Relaxed surfaces of Sr4Bi2O (I4mm)

Miller indices refer to the conventional cell with roughly a = 5.0 Å, c = 17.7 Å. A slab's termination, or an adsorbate's site, needn't be the most stable one. Unless it was free, the lattice is the bulk crystal's, which may come from another functional.

A (103) slab (16 Bi, 8 O and 32 Sr atoms), relaxed in r2SCAN+rVV10 with the first 22 atoms held:
56
Lattice="4.9914 0 0 0 23.0963 0 0 0 30.6782" pbc="T T F"
Bi 2.496 2.434 13.091
Bi 0 13.982 13.091
O 2.496 10.37 13.293
O 0 21.918 13.293
Sr 0 10.495 13.4
Sr 2.496 22.043 13.4
Bi 0 7.038 13.734
Bi 2.496 18.586 13.734
Sr 2.496 5.078 15.343
Sr 2.496 8.877 15.3
Sr 0 16.626 15.343
Sr 0 20.425 15.3
Sr 0 1.269 15.378
Sr 2.496 12.817 15.378
Bi 0 10.746 16.892
Bi 2.496 22.294 16.892
O 2.496 7.134 17.094
O 0 18.682 17.094
Sr 0 7.259 17.201
Sr 2.496 18.807 17.201
Bi 0 3.802 17.534
Bi 2.496 15.35 17.534
Sr 0 4.234 8.016
Sr 2.496 11.195 8.18
Sr 2.496 18.959 8.413
Bi 2.496 5.647 9.341
O 2.496 13.185 9.324
Sr 0 13.831 9.417
Bi 0 17.165 9.438
Sr 2.496 2.197 9.684
O 0 2.571 9.737
Bi 0 10.192 9.94
Bi 2.496 21.818 9.94
Sr 0 0.524 11.377
Sr 2.496 8.206 11.499
Sr 2.496 12.133 11.546
Sr 0 4.383 11.588
Sr 2.496 16.11 11.595
Sr 0 19.919 11.593
Sr 0 13.246 19.038
Sr 2.496 1.888 19.067
Sr 2.496 9.519 19.066
Sr 0 17.196 19.054
Sr 2.496 5.712 19.193
Sr 0 21.303 19.235
Bi 0 7.569 20.622
Bi 2.496 19.19 20.629
O 2.496 3.717 20.891
Sr 0 4.099 20.929
Bi 2.496 12.194 21.226
Sr 2.496 15.54 21.212
O 0 16.193 21.308
Bi 0 0.67 21.392
Sr 0 10.392 22.242
Sr 0 18.201 22.416
Sr 2.496 2.121 22.66

A (110) slab (12 Bi, 6 O and 24 Sr atoms), relaxed in r2SCAN+rVV10 with the first 12 atoms held:
42
Lattice="7.0589 0 0 -3.5294 8.7923 0 0 0 36.5766" pbc="T T F"
Sr 0 0.002 16.524
Bi 3.529 0.451 16.524
O 0 2.703 16.524
Bi 3.529 5.322 16.524
Sr 0 5.918 16.524
Sr 1.765 2.868 18.288
Sr 5.294 2.868 18.288
Sr 3.529 0.002 20.053
Bi 0 0.451 20.053
O 3.529 2.703 20.053
Bi 0 5.322 20.053
Sr 3.529 5.918 20.053
Sr 1.877 2.86 7.946
Bi 3.476 0.418 9.396
O 0.209 2.55 9.503
Bi 3.404 5.384 9.476
Sr 7.019 0.027 9.629
Sr -0.079 6.002 9.721
Sr 5.251 2.861 10.924
Sr 1.753 2.868 11.359
Sr 3.551 0.048 13.001
Bi -0.012 0.452 13.021
O 3.56 2.666 12.987
Bi -0.024 5.324 13.028
Sr 3.532 5.913 13.007
Sr 5.317 2.869 14.697
Sr 1.787 2.859 14.801
Sr 5.316 2.859 21.776
Sr 1.788 2.869 21.88
Bi 3.505 5.324 23.548
Sr 0.022 0.048 23.576
Bi 3.518 0.452 23.556
O 0.03 2.666 23.589
Sr 0.002 5.913 23.57
Sr 5.282 2.868 25.218
Sr 1.721 2.861 25.653
Sr 3.49 0.027 26.948
Sr 3.45 6.002 26.855
O 3.739 2.55 27.074
Bi -0.125 5.384 27.1
Bi -0.053 0.418 27.181
Sr 5.407 2.86 28.63
